Relaxed surfaces of Ta4C2Si (P63/mmc)

Miller indices refer to the conventional cell with roughly a = 3.1 Å, c = 22.5 Å. A slab's termination, or an adsorbate's site, needn't be the most stable one. Unless it was free, the lattice is the bulk crystal's, which may come from another functional.

A (10-10) slab (12 C, 6 Si and 24 Ta atoms), relaxed in r2SCAN with the first 26 atoms held:
42
Lattice="3.1556 0 0 0 22.236 0 0 0 26.7423" pbc="T T F"
Ta 1.578 3.664 11.094
Ta 1.578 7.454 11.094
Ta 1.578 12.326 11.094
Ta 1.578 21.028 11.094
C 0 2.417 12.005
C 0 8.701 12.005
C 0 13.535 12.005
C 0 19.819 12.005
Ta 1.578 1.208 12.916
Si 1.578 5.559 12.916
Ta 1.578 9.91 12.916
Ta 1.578 14.782 12.916
Ta 1.578 18.572 12.916
Ta 0 3.664 13.827
Ta 0 7.454 13.827
Ta 0 12.326 13.827
Si 0 16.677 13.827
Ta 0 21.028 13.827
C 1.578 2.417 14.738
C 1.578 8.701 14.738
C 1.578 13.535 14.738
C 1.578 19.819 14.738
Ta 0 1.208 15.649
Ta 0 9.91 15.649
Ta 0 14.782 15.649
Ta 0 18.572 15.649
Si 1.578 5.559 7.58
Ta 0 3.644 8.501
Ta 0 7.474 8.501
C 1.578 2.316 9.176
C 1.578 8.802 9.176
Ta 0 1.23 10.215
Si 0 5.559 10.163
Ta 0 9.888 10.215
Ta 1.578 12.348 16.527
Ta 1.578 21.006 16.527
Si 1.578 16.677 16.579
C 0 13.434 17.566
C 0 19.92 17.566
Ta 1.578 14.762 18.241
Ta 1.578 18.592 18.241
Si 0 16.677 19.162

A (10-10) slab with F added as an adsorbate (24 C, 1 F, 12 Si and 48 Ta atoms), relaxed in r2SCAN with the first 68 atoms held:
85
Lattice="6.3112 0 0 0 22.236 0 0 0 26.7423" pbc="T T F"
Si 1.578 5.559 6.33
Si 4.733 5.559 6.33
Ta 0 3.644 7.251
Ta 3.156 3.644 7.251
Ta 0 7.474 7.251
Ta 3.156 7.474 7.251
C 1.578 2.316 7.926
C 4.733 2.316 7.926
C 1.578 8.802 7.926
C 4.733 8.802 7.926
Si 0 5.559 8.913
Si 3.156 5.559 8.913
Ta 0 1.23 8.965
Ta 3.156 1.23 8.965
Ta 0 9.888 8.965
Ta 3.156 9.888 8.965
Ta 1.578 3.664 9.844
Ta 4.733 3.664 9.844
Ta 1.578 7.454 9.844
Ta 4.733 7.454 9.844
Ta 1.578 12.326 9.844
Ta 4.733 12.326 9.844
Ta 1.578 21.028 9.844
Ta 4.733 21.028 9.844
C 0 2.417 10.755
C 3.156 2.417 10.755
C 0 8.701 10.755
C 3.156 8.701 10.755
C 0 13.535 10.755
C 3.156 13.535 10.755
C 0 19.819 10.755
C 3.156 19.819 10.755
Ta 1.578 1.208 11.666
Ta 4.733 1.208 11.666
Si 1.578 5.559 11.666
Si 4.733 5.559 11.666
Ta 1.578 9.91 11.666
Ta 4.733 9.91 11.666
Ta 1.578 14.782 11.666
Ta 4.733 14.782 11.666
Ta 1.578 18.572 11.666
Ta 4.733 18.572 11.666
Ta 0 3.664 12.577
Ta 3.156 3.664 12.577
Ta 0 7.454 12.577
Ta 3.156 7.454 12.577
Ta 0 12.326 12.577
Ta 3.156 12.326 12.577
Si 0 16.677 12.577
Si 3.156 16.677 12.577
Ta 0 21.028 12.577
Ta 3.156 21.028 12.577
C 1.578 2.417 13.488
C 4.733 2.417 13.488
C 1.578 8.701 13.488
C 4.733 8.701 13.488
C 1.578 13.535 13.488
C 4.733 13.535 13.488
C 1.578 19.819 13.488
C 4.733 19.819 13.488
Ta 0 1.208 14.399
Ta 3.156 1.208 14.399
Ta 0 9.91 14.399
Ta 3.156 9.91 14.399
Ta 0 14.782 14.399
Ta 3.156 14.782 14.399
Ta 0 18.572 14.399
Ta 3.156 18.572 14.399
Ta 1.578 12.347 15.275
Ta 4.733 12.346 15.275
Si 1.578 16.669 15.326
Si 4.733 16.669 15.329
Ta 1.578 20.937 15.284
Ta 4.733 20.978 15.27
F 1.578 0.858 15.914
C 0.001 13.431 16.315
C 3.154 13.431 16.315
C 3.159 19.898 16.33
C 6.307 19.898 16.33
Ta 1.578 14.759 16.994
Ta 4.733 14.753 16.992
Ta 1.578 18.569 16.998
Ta 4.733 18.578 16.992
Si 3.165 16.662 17.918
Si 6.302 16.662 17.918

A (10-10) slab with F added as an adsorbate (24 C, 1 F, 12 Si and 48 Ta atoms), relaxed in r2SCAN with the first 68 atoms held:
85
Lattice="6.3112 0 0 0 22.236 0 0 0 26.7423" pbc="T T F"
Si 1.578 5.559 6.33
Si 4.733 5.559 6.33
Ta 0 3.644 7.251
Ta 3.156 3.644 7.251
Ta 0 7.474 7.251
Ta 3.156 7.474 7.251
C 1.578 2.316 7.926
C 4.733 2.316 7.926
C 1.578 8.802 7.926
C 4.733 8.802 7.926
Si 0 5.559 8.913
Si 3.156 5.559 8.913
Ta 0 1.23 8.965
Ta 3.156 1.23 8.965
Ta 0 9.888 8.965
Ta 3.156 9.888 8.965
Ta 1.578 3.664 9.844
Ta 4.733 3.664 9.844
Ta 1.578 7.454 9.844
Ta 4.733 7.454 9.844
Ta 1.578 12.326 9.844
Ta 4.733 12.326 9.844
Ta 1.578 21.028 9.844
Ta 4.733 21.028 9.844
C 0 2.417 10.755
C 3.156 2.417 10.755
C 0 8.701 10.755
C 3.156 8.701 10.755
C 0 13.535 10.755
C 3.156 13.535 10.755
C 0 19.819 10.755
C 3.156 19.819 10.755
Ta 1.578 1.208 11.666
Ta 4.733 1.208 11.666
Si 1.578 5.559 11.666
Si 4.733 5.559 11.666
Ta 1.578 9.91 11.666
Ta 4.733 9.91 11.666
Ta 1.578 14.782 11.666
Ta 4.733 14.782 11.666
Ta 1.578 18.572 11.666
Ta 4.733 18.572 11.666
Ta 0 3.664 12.577
Ta 3.156 3.664 12.577
Ta 0 7.454 12.577
Ta 3.156 7.454 12.577
Ta 0 12.326 12.577
Ta 3.156 12.326 12.577
Si 0 16.677 12.577
Si 3.156 16.677 12.577
Ta 0 21.028 12.577
Ta 3.156 21.028 12.577
C 1.578 2.417 13.488
C 4.733 2.417 13.488
C 1.578 8.701 13.488
C 4.733 8.701 13.488
C 1.578 13.535 13.488
C 4.733 13.535 13.488
C 1.578 19.819 13.488
C 4.733 19.819 13.488
Ta 0 1.208 14.399
Ta 3.156 1.208 14.399
Ta 0 9.91 14.399
Ta 3.156 9.91 14.399
Ta 0 14.782 14.399
Ta 3.156 14.782 14.399
Ta 0 18.572 14.399
Ta 3.156 18.572 14.399
Ta 1.578 12.326 15.256
Ta 4.733 12.361 15.275
Si 4.733 16.681 15.269
Ta 1.578 21.016 15.253
Ta 4.733 20.992 15.272
Si 1.578 16.717 15.512
C 3.184 13.417 16.304
C 6.282 13.417 16.303
C 3.178 19.936 16.297
C 6.288 19.936 16.297
Ta 1.577 14.625 16.994
Ta 4.733 14.847 16.966
Ta 4.734 18.52 16.963
Ta 1.578 18.924 17.288
Si 0.249 16.685 17.846
Si 2.906 16.686 17.844
F 1.578 19.741 18.98

A (10-10) slab (24 C, 12 Si and 48 Ta atoms), relaxed in r2SCAN with the first 68 atoms held:
84
Lattice="6.3112 0 0 0 22.236 0 0 0 26.7423" pbc="T T F"
Si 1.578 5.559 6.33
Si 4.733 5.559 6.33
Ta 0 3.644 7.251
Ta 3.156 3.644 7.251
Ta 0 7.474 7.251
Ta 3.156 7.474 7.251
C 1.578 2.316 7.926
C 4.733 2.316 7.926
C 1.578 8.802 7.926
C 4.733 8.802 7.926
Si 0 5.559 8.913
Si 3.156 5.559 8.913
Ta 0 1.23 8.965
Ta 3.156 1.23 8.965
Ta 0 9.888 8.965
Ta 3.156 9.888 8.965
Ta 1.578 3.664 9.844
Ta 4.733 3.664 9.844
Ta 1.578 7.454 9.844
Ta 4.733 7.454 9.844
Ta 1.578 12.326 9.844
Ta 4.733 12.326 9.844
Ta 1.578 21.028 9.844
Ta 4.733 21.028 9.844
C 0 2.417 10.755
C 3.156 2.417 10.755
C 0 8.701 10.755
C 3.156 8.701 10.755
C 0 13.535 10.755
C 3.156 13.535 10.755
C 0 19.819 10.755
C 3.156 19.819 10.755
Ta 1.578 1.208 11.666
Ta 4.733 1.208 11.666
Si 1.578 5.559 11.666
Si 4.733 5.559 11.666
Ta 1.578 9.91 11.666
Ta 4.733 9.91 11.666
Ta 1.578 14.782 11.666
Ta 4.733 14.782 11.666
Ta 1.578 18.572 11.666
Ta 4.733 18.572 11.666
Ta 0 3.664 12.577
Ta 3.156 3.664 12.577
Ta 0 7.454 12.577
Ta 3.156 7.454 12.577
Ta 0 12.326 12.577
Ta 3.156 12.326 12.577
Si 0 16.677 12.577
Si 3.156 16.677 12.577
Ta 0 21.028 12.577
Ta 3.156 21.028 12.577
C 1.578 2.417 13.488
C 4.733 2.417 13.488
C 1.578 8.701 13.488
C 4.733 8.701 13.488
C 1.578 13.535 13.488
C 4.733 13.535 13.488
C 1.578 19.819 13.488
C 4.733 19.819 13.488
Ta 0 1.208 14.399
Ta 3.156 1.208 14.399
Ta 0 9.91 14.399
Ta 3.156 9.91 14.399
Ta 0 14.782 14.399
Ta 3.156 14.782 14.399
Ta 0 18.572 14.399
Ta 3.156 18.572 14.399
Ta 1.578 12.349 15.276
Ta 4.733 12.348 15.276
Si 1.578 16.676 15.328
Si 4.733 16.676 15.331
Ta 1.578 21.005 15.279
Ta 4.733 21.006 15.278
C 0 13.432 16.317
C 3.155 13.432 16.317
C 0 19.919 16.318
C 3.156 19.919 16.318
Ta 1.578 14.761 16.99
Ta 4.733 14.757 16.99
Ta 1.578 18.589 16.992
Ta 4.733 18.593 16.991
Si 3.162 16.675 17.902
Si 6.305 16.675 17.902
